Relaxed structures: amorphous As26Ge22P14Se38

A learned potential made each cell by melting and quenching, and DFT then relaxed it at 0 K.

A cell of the glass, with its volume free (As26Ge22P14Se38), relaxed in r2SCAN+rVV10:
100
Lattice="13.8141 0 0 0 13.8141 0 0 0 13.8141" pbc="T T T"
Ge 8.999 4.619 0.063
Ge 11.062 10.103 0.232
Ge 1.642 4.236 0.519
P 10.507 6.406 0.454
Ge 5.596 4.173 0.617
As 7.736 11.973 0.769
P 10.07 12.145 0.93
Se 3.464 12.863 0.932
As 7.834 0.632 1.324
Se 3.69 5.6 1.337
Ge 4.078 1.298 1.505
As 13.53 5.437 1.73
P 8.839 3.354 2.033
Se 12.515 9.496 2.038
Se 13.468 13.228 1.998
Se 2.068 2.483 2.125
Se 8.151 9.126 2.186
Se 10.782 6.84 2.634
Ge 1.849 12.57 2.654
As 6.637 3.672 2.837
As 9.799 0.594 2.972
As 6.057 1.242 3.03
As 7.399 7.021 2.989
As 5.902 8.987 2.996
Se 12.509 3.583 3.125
Se 2.085 10.233 3.095
P 9.962 11.991 3.136
Ge 12.277 11.555 3.239
Ge 10.366 4.593 3.397
Se 5.262 11.824 4.027
Se 2.256 0.264 4.476
Se 2.301 6.259 4.665
As 4.687 6.411 4.921
Se 8.573 1.204 4.971
Se 12.269 1.079 5.206
Ge 8.485 7.158 5.219
As 6.38 10.034 5.193
Se 9.854 9.094 5.302
Ge 1.347 10.228 5.34
Se 12.995 11.237 5.496
Se 9.558 5.014 5.637
Se 12.875 7.101 5.726
Ge 3.876 12.821 5.671
Ge 1.257 7.86 6.078
Se 5.372 4.551 6.374
As 4.871 8.429 6.422
Ge 10.349 0.468 6.463
Se 5.142 0.466 6.995
Se 2.746 11.238 7.03
Ge 9.198 12.11 7.022
Ge 0.003 0.448 7.111
As 12.872 4.144 7.216
As 6.96 7.393 7.199
Se 1.952 2.115 7.452
Ge 10.209 9.036 7.682
As 1.449 4.41 7.827
Ge 12.067 7.436 7.94
Se 10.308 2.013 8.421
P 12.515 2.147 8.381
Se 1.914 7.885 8.376
As 6.018 12.471 8.364
Se 10.99 11.094 8.468
As 5.584 5.397 8.622
P 8.019 8.918 8.597
Se 8.129 13.411 8.844
P 11.669 5.313 8.865
As 8.046 5.276 9.128
P 13.761 8.038 9.515
Se 5.219 3.182 9.769
Se 0.089 12.76 9.755
P 0.821 4.501 10.185
P 8.017 7.41 10.254
Se 4.862 13.425 10.251
P 13.127 6.047 10.381
Ge 13.547 2.424 10.505
As 1.537 0.722 10.618
Ge 7.086 3.987 11.008
Se 2.528 10.398 11.002
Se 10.147 7.492 11.073
As 4.815 9.751 11.193
Se 3.861 5.935 11.409
Se 10.802 0.146 11.675
Se 8.313 2.102 11.669
As 2.549 3.976 11.783
Ge 12.852 12.765 11.904
As 5.376 12.014 12.076
P 10.184 3.417 12.19
Se 12.57 10.435 12.212
Se 7.783 12.076 12.17
P 13.212 2.38 12.843
As 6.911 5.566 12.949
As 0.677 0.398 13.023
P 11.153 1.738 13.323
Se 4.784 2.268 13.256
Ge 3.367 7.245 13.338
As 9.407 8.31 13.275
As 12.365 5.367 13.425
Se 1.138 7.837 13.527
Ge 2.208 10.172 13.494
As 4.717 9.187 13.618

A cell of the glass, with its volume free (As26Ge22P14Se38), relaxed in r2SCAN+rVV10:
100
Lattice="13.8509 0 0 0 13.8509 0 0 0 13.8509" pbc="T T T"
Se 5.013 0.017 0.125
Se 3.203 7.393 0.191
Se 12.196 12.364 0.274
Se 7.167 6.458 0.443
Se 0.096 4.842 0.616
Ge 13.638 2.488 0.841
Ge 5.433 8.069 0.86
Se 10.637 6.864 1.318
As 1.521 10.682 1.297
Se 7.049 2.649 1.542
Se 8.465 12.88 1.508
As 13.504 8.881 1.611
As 0.149 12.583 1.927
Ge 6.587 0.37 2.072
Se 4.38 5.219 2.366
Se 10.979 1.202 3.016
P 0.847 7.252 2.982
Se 8.619 9.095 3.055
As 13.356 1.724 3.23
Ge 6.25 8.719 3.156
P 12.156 9.962 3.215
Se 2.583 1.961 3.276
Ge 7.959 11.354 3.286
As 2.708 8.624 3.357
Se 5.577 11.031 3.384
Ge 4.059 3.578 4.068
Ge 3.886 6.646 4.247
As 5.328 0.304 4.254
Se 9.205 4.693 4.286
Ge 13.827 11.352 4.267
Se 12.993 3.787 4.462
As 11.751 8.119 4.541
Ge 10.755 2.933 4.67
Se 2.271 12.644 4.68
Se 6.099 2.493 4.829
Se 5.981 7.415 5.085
P 0.173 7.528 5.082
P 1.355 9.362 5.132
P 8.948 12.444 5.091
Ge 1.474 1.159 5.473
Se 3.142 4.976 5.742
Ge 6.784 12.935 5.926
Se 12.699 12.571 6.145
As 9.128 5.47 6.559
Se 11.19 9.229 6.636
Ge 9.309 10.712 6.618
As 10.054 1.681 6.651
Ge 3.221 11.973 6.838
As 5.785 10.837 6.966
As 2.514 9.503 7.117
Se 3.179 2.25 7.233
Se 11.464 5.809 7.165
P 7.622 9.314 7.35
As 8.591 3.328 7.722
Se 6.501 0.559 7.802
As 12.205 1.943 7.816
As 0.201 9.332 7.983
Ge 13.774 11.772 8.171
P 1.442 3.11 8.414
Se 1.347 5.434 8.359
Se 9.771 12.295 8.442
Se 1.87 12.992 8.58
As 12.018 4.212 8.813
Ge 6.166 12.34 8.888
P 4.538 5.234 9.072
Se 6.668 6.028 9.209
As 7.886 9.486 9.682
As 9.834 3.658 9.817
P 8.171 11.78 9.944
As 11.088 1.443 9.979
As 10.323 9.044 10.117
As 4.6 3.085 10.228
As 3.923 8.528 10.174
Se 0.324 8.7 10.278
Se 12.698 12.278 10.292
P 2.236 3.195 10.468
Se 4.69 12.583 10.761
Ge 1.429 5.527 10.888
P 3.802 6.268 10.873
Ge 6.163 7.609 11.101
As 9.778 6.903 11.194
As 1.112 1.248 11.362
As 12.84 2.632 11.403
Ge 13.81 10.64 11.64
Se 7.686 1.006 11.705
Se 12.103 6.49 11.687
As 10.298 10.822 11.895
As 6.6 12.747 12.289
Se 5.016 3.909 12.478
Ge 3.36 9.29 12.477
P 1.91 11.143 12.869
Ge 6.22 2.058 13.247
P 11.844 1.775 13.349
P 12.159 10.233 13.25
Ge 9.103 7.641 13.487
Se 8.711 9.972 13.461
Se 5.299 10.163 13.584
Se 1.7 1.449 13.694
Se 10.364 3.444 13.71
Ge 11.776 5.36 13.737

A cell of the glass, with its volume free (As26Ge22P14Se38), relaxed in r2SCAN+rVV10:
100
Lattice="14.0252 0 0 0 14.0252 0 0 0 14.0252" pbc="T T T"
Ge 10.485 3.394 0.093
Ge 4.88 1.702 0.161
P 12.143 10.611 0.157
P 7.995 3.547 0.266
Se 1.924 10.393 0.44
Ge 8.965 12.321 0.534
As 1.667 13.966 0.629
Se 4.099 13.688 1.011
Ge 12.786 14.019 1.112
As 11.026 8.754 1.259
Se 4.341 3.656 1.389
Se 11.629 4.841 1.548
P 11.168 12.093 1.472
Se 7.738 0.088 1.596
Ge 13.899 9.996 1.63
Se 13.159 7.746 1.724
Se 8.241 10.465 1.861
Ge 6.433 4.545 2.008
Se 6.079 6.913 2.113
Ge 3.891 10.328 2.424
As 10.377 10.444 3.052
Se 2.519 8.397 3.215
As 13.097 1.443 3.399
Ge 12.368 3.835 3.586
Se 1.405 1.679 3.677
As 9.147 2.956 3.77
Se 13.652 11.046 3.76
Se 0.115 5.309 4.121
As 6.973 3.978 4.332
Se 8.327 8.034 4.322
Se 3.255 11.749 4.347
Se 3.663 4.251 4.696
Ge 1.666 10.055 4.658
Se 6.948 13.834 4.775
Se 10.411 13.339 4.933
Ge 1.42 3.609 5.125
As 10.664 4.233 5.239
Ge 8.879 1.09 5.359
Ge 7.088 6.299 5.431
Ge 12.341 0.553 5.6
As 5.028 0.866 5.759
As 4.634 7.142 5.785
Se 11.586 8.746 6.126
As 9.22 9.371 6.108
Se 13.99 13.207 6.538
Se 1.222 9.003 6.782
As 11.597 2.571 6.894
Ge 3.916 3.878 7.031
Se 5.226 9.202 6.989
As 6.048 2.647 7.204
P 9.402 2.105 7.421
Se 8.227 5.738 7.364
P 4.944 13.253 7.423
As 1.543 3.141 7.642
Se 4.411 6.039 7.888
Ge 3.122 9.589 8.146
Ge 12.101 12.147 8.066
P 7.068 13.445 8.068
Ge 11.055 7.815 8.237
As 8.633 8.124 8.236
Se 11.43 5.475 8.426
P 7.23 11.314 8.446
Se 1.257 5.326 8.611
Se 2.136 11.756 8.553
P 3.746 0.54 8.669
As 9.731 0.203 8.772
As 9.386 10.789 9.145
Se 12.009 0.305 9.347
As 5.32 2.031 9.535
Ge 13.271 5.31 9.912
P 6.932 0.393 10.044
Ge 12.173 8.865 10.143
Se 13.19 10.93 10.09
P 5.784 11.256 10.089
Se 2.935 8.822 10.389
As 3.038 13.111 10.38
Se 0.943 0.371 10.613
P 8.773 1.193 10.642
P 6.33 7.229 10.602
Se 9.323 4.549 10.822
As 3.961 6.642 10.824
Se 13.583 7.267 11.247
As 12.579 3.361 11.316
Ge 6.515 9.432 11.325
P 8.816 10.168 11.281
As 6.394 12.787 11.745
Se 10.363 8.665 11.84
As 8.907 12.448 12.023
Se 3.774 2.208 12.147
As 7.28 4.31 12.189
P 10.986 4.876 12.343
As 7.448 6.727 12.575
Ge 1.559 1.463 12.656
Se 0.329 3.53 12.944
As 1.076 12.187 13.111
Se 3.45 6.557 13.16
Se 5.615 9.792 13.514
Se 11.035 1.148 13.739
As 7.296 1.398 13.691
Ge 5.526 7.41 13.887

A cell of the glass, with its volume free (As26Ge22P14Se38), relaxed in r2SCAN+rVV10:
100
Lattice="13.875 0 0 0 13.875 0 0 0 13.875" pbc="T T T"
As 7.172 6.23 0.039
Ge 12.604 9.542 0.278
As 4.802 12.703 0.736
P 0.971 1.379 0.844
Ge 0.887 12.761 0.851
As 7.974 4.109 1.136
As 3.855 7.757 1.093
As 10.355 6.877 1.166
As 5.546 3.295 1.295
Se 11.724 3.727 1.621
Ge 6.641 9.468 1.576
As 2.629 10.219 1.949
Se 2.903 1.266 2.05
As 12.54 5.973 2.137
As 6.055 7.112 2.109
As 8.996 10.286 2.066
Se 2.234 6.556 2.44
Ge 13.462 2.336 2.543
As 4.957 11.034 2.602
Se 12.449 9.358 2.671
P 1.661 12.138 2.943
As 9.224 1.163 3.028
As 10.261 8.405 3.103
As 4.693 4.661 3.211
As 12.114 12.82 3.156
Se 8.529 4.963 3.336
Se 5.76 0.179 3.754
Ge 2.958 2.957 3.76
Se 0.778 3.914 3.892
P 12.619 0.948 4.212
Se 8.459 11.072 4.305
Ge 9.878 12.94 4.274
P 7.377 1.548 4.38
Ge 6.712 3.876 4.404
As 0.016 11.619 4.51
As 10.692 2.119 4.82
As 2.523 6.855 4.872
Se 3.781 8.884 4.948
Se 0.312 7.784 5.157
As 0.972 13.642 5.691
Se 7.251 7.98 5.915
Ge 4.611 0.304 5.996
Se 3.399 2.388 6.01
Se 3.039 12.377 6.187
As 10.106 0.24 6.433
P 7.957 1.146 6.532
Se 10.178 6.196 6.598
Se 6.64 4.21 6.739
Ge 5.106 8.091 6.806
P 8.623 3.16 7.177
Se 6.963 11.759 7.237
Ge 13.625 7.103 7.354
Se 0.274 4.76 7.531
P 13.082 11.172 7.492
P 13.354 13.327 7.509
As 10.413 9.541 7.645
Se 4.198 6.108 7.73
Ge 6.224 0.065 7.947
Ge 8.046 6.73 7.907
P 11.402 7.404 8.017
As 1.383 10.307 8.045
Se 2.559 1.391 8.946
Se 4.928 9.274 8.905
Se 0.755 8.291 9.181
Se 11.693 10.852 9.232
Se 8.917 8.653 9.295
Ge 0.853 13.574 9.379
Ge 8.006 2.827 9.494
Ge 6.981 10.732 9.512
Se 5.799 3.502 9.759
Ge 13.682 4.424 9.832
Ge 5.496 6.824 9.762
Se 8.718 0.538 9.876
P 12.572 2.318 9.961
Se 1.641 11.493 10.146
Se 12.2 6.095 10.641
Ge 5.375 0.999 10.832
Se 5.119 12.153 10.875
P 1.956 2.026 11.018
Se 9.164 4.199 11.021
As 2.01 4.349 10.984
P 13.853 1.012 11.205
Se 3.388 7.281 11.433
Ge 11.184 3.098 11.725
Ge 8.696 0.491 12.262
Se 3.387 1.309 12.519
P 11.808 5.166 12.662
Ge 6.266 11.733 12.868
Se 8.661 12.098 12.892
Se 6.691 1.408 13.015
As 5.444 4.657 13.071
Se 6.401 9.376 13.072
Se 10.725 1.301 13.227
Se 0.514 8.239 13.216
P 3.615 6.104 13.272
Se 10.613 8.539 13.307
As 1.828 4.5 13.499
Se 12.868 11.817 13.454
As 2.819 11.52 13.673
Ge 13.716 5.992 13.811

A cell of the glass, with its volume free (As26Ge22P14Se38), relaxed in r2SCAN+rVV10:
100
Lattice="13.8651 0 0 0 13.8651 0 0 0 13.8651" pbc="T T T"
Ge 4.036 2.121 0.071
As 9.792 4.217 0.093
Se 6.155 3.066 0.527
As 13.039 1.809 0.705
Se 11.892 7.419 0.881
Se 13.792 4.053 1.028
Ge 2.342 8.48 0.983
P 3.832 10.41 1.129
Ge 6.196 9.911 1.232
Se 7.584 11.805 1.447
Se 1.296 12.961 1.482
Se 3.615 6.562 1.595
As 9.522 1.071 2.107
Se 2.83 2.445 2.101
Ge 5.563 4.289 2.641
Ge 11.835 1.534 2.863
Ge 3.304 0.194 2.999
Se 7.966 4.88 2.964
Se 6.618 8.433 3.025
As 1.126 9.358 2.952
Se 6.45 0.567 3.285
As 10.698 12.281 3.276
P 11.694 10.128 3.36
As 3.149 10.736 3.369
P 9.729 9.165 3.504
Ge 9.164 2.998 3.612
Se 11.437 3.725 3.761
As 0.028 6.096 3.825
As 6.905 12.114 3.756
As 3.575 6.673 4.011
Ge 4.629 8.907 4.225
Se 12.458 13.517 4.313
Se 10.096 7.125 4.378
P 1.58 7.7 4.529
P 8.957 12.285 5.003
Se 5.254 3.396 5.075
Ge 12.345 7.414 5.199
P 12.677 9.752 5.291
Se 2.735 0.45 5.42
P 9.165 10.151 5.387
Ge 6.591 1.511 5.471
Se 8.86 2.105 5.837
Se 13.631 2.595 6.138
Ge 0.222 4.948 6.052
As 7.052 6.59 6.165
Se 5.298 9.953 6.295
Ge 1.472 11.208 6.499
Ge 7.454 8.951 6.611
Ge 2.138 2.402 6.705
As 2.574 4.87 6.859
As 11.007 9.893 6.927
Se 5.842 13.657 6.967
Se 12.569 6.34 7.31
P 11.202 12.212 7.379
As 4.973 6.654 7.571
Se 1.444 8.974 7.843
As 8.251 5.462 8.011
As 13.471 12.178 8.014
As 5.98 4.336 8.151
Se 3.058 12.2 8.185
As 7.704 13.343 8.512
P 11.423 1.087 8.555
Se 3.173 1.63 8.749
Se 8.292 9.413 8.773
As 13.724 0.63 8.852
Se 11.52 3.368 8.89
Se 1.879 5.129 9.167
Ge 2.949 10.111 9.158
Se 7.963 1.681 9.454
Ge 7.718 7.237 9.67
As 10.665 11.707 9.661
P 5.311 7.321 9.781
P 5.161 9.524 9.759
P 12.723 10.535 9.767
Ge 3.319 3.497 10.202
Se 5.569 4.189 10.541
As 10.885 0.17 10.663
As 6.732 12.44 10.679
Se 11.927 8.447 10.922
P 11.404 3.369 11.131
As 5.057 0.345 11.194
As 13.269 0.288 11.316
Se 12.733 5.183 11.455
As 7.453 0.78 11.646
Se 9.277 4.149 11.581
Se 2.207 11.73 11.551
Ge 13.638 11.761 11.583
As 9.149 7.221 11.774
Se 4.75 9.618 12.01
Se 8.874 9.639 12.24
Se 2.439 3.141 12.396
Se 1.359 7.999 12.732
Ge 12.923 8.686 13.014
Ge 6.796 8.884 13.009
Se 7.164 6.57 13.14
P 4.797 13.774 13.504
Se 12.829 10.968 13.68
As 10.607 1.905 13.849
Ge 12.067 5.228 13.762
Ge 2.909 12.378 13.798

A cell of the glass, with its volume free (As26Ge22P14Se38), relaxed in r2SCAN+rVV10:
100
Lattice="14.1347 0 0 0 14.1347 0 0 0 14.1347" pbc="T T T"
P 5.849 3.533 0.037
Se 13.899 0.409 0.279
Se 11.007 11.9 0.348
Se 5.62 1.351 0.535
As 8.096 3.982 0.707
As 2.754 5.695 0.679
As 5.887 8.751 1.06
As 7.394 6.266 1.204
Se 4.466 10.678 1.204
As 9.836 13.911 1.222
As 0.976 4.037 1.42
Ge 11.999 0.834 1.643
P 8.063 9.57 1.572
Se 0.489 10.3 1.644
Ge 4.58 4.546 1.82
As 2.268 1.947 1.904
Se 11.756 3.132 2.123
P 9.019 7.642 2.225
As 1.545 7.019 2.434
As 13.819 13.697 2.584
As 5.7 1.349 3.02
Se 11.875 8.53 3.147
As 6.194 5.711 3.258
P 5.429 7.92 3.277
Se 4.347 13.489 3.349
As 3.869 2.943 3.492
As 7.473 10.769 3.511
Se 0.887 5.045 3.645
As 13.204 10.5 3.583
As 0.834 1.397 3.811
Ge 3.19 8.005 4.032
Ge 10.864 2.598 4.259
Se 8.76 3.73 4.31
P 8.555 7.408 4.34
P 2.612 10.228 4.355
Se 10.719 0.271 4.531
Se 9.502 11.087 4.74
As 2.374 13.75 4.749
As 6.817 8.844 4.922
P 0.647 9.343 4.944
Ge 10.33 8.808 4.967
Se 12.303 3.861 5.67
Se 3.334 6.839 6.116
Se 7.165 0.187 6.337
As 3.77 10.664 6.312
As 3.449 0.917 6.577
Ge 8.817 4.149 6.648
Ge 9.636 14.09 6.717
Se 13.028 6.738 6.791
P 0.316 10.054 7.02
Se 12.367 10.917 7.04
Ge 1.742 12.015 7.139
Ge 10.964 7.782 7.163
Se 13.503 0.523 7.347
Se 1.372 3.95 7.427
Se 6.56 3.911 7.407
P 9.921 2.191 7.544
Ge 12.244 2.555 7.648
Se 9.145 6.257 7.719
As 3.429 8.603 7.775
Ge 1.474 1.6 7.89
Ge 6.855 1.671 8.144
As 4.487 13.34 8.135
Ge 0.505 7.904 8.21
Se 5.639 7.803 8.591
Se 7.306 11.101 8.822
Ge 11.215 9.591 8.859
Ge 9.679 11.809 8.874
Se 2.681 12.399 9.431
Se 8.882 1.836 9.49
Se 5.083 1.087 9.579
Se 12.366 3.785 9.643
Ge 0.654 3.924 9.706
Se 13.265 8.874 10.011
Se 1.533 1.776 10.275
Ge 5.514 8.489 10.833
P 6.714 10.606 10.92
As 8.278 6.224 11.014
Se 13.372 12.293 10.968
Se 1.202 5.699 11.087
Ge 12.886 6.488 11.15
Se 10.001 7.835 11.299
P 9.481 12.248 11.253
Se 3.348 8.947 11.697
P 5.476 12.157 11.864
As 8.018 13.991 11.868
Se 11.396 1.032 12.073
As 0.584 10.712 12.156
Ge 11.536 12.822 12.329
Se 6.472 7.034 12.42
P 8.36 10.716 12.434
As 8.913 4.213 12.472
Ge 3.884 10.871 13.013
Se 11.111 4.799 13.112
Se 2.028 12.303 13.279
As 9.431 1.214 13.406
P 7.11 12.394 13.379
Se 13.251 7.444 13.515
Ge 10.727 7.184 13.71
Ge 13.017 9.971 13.945
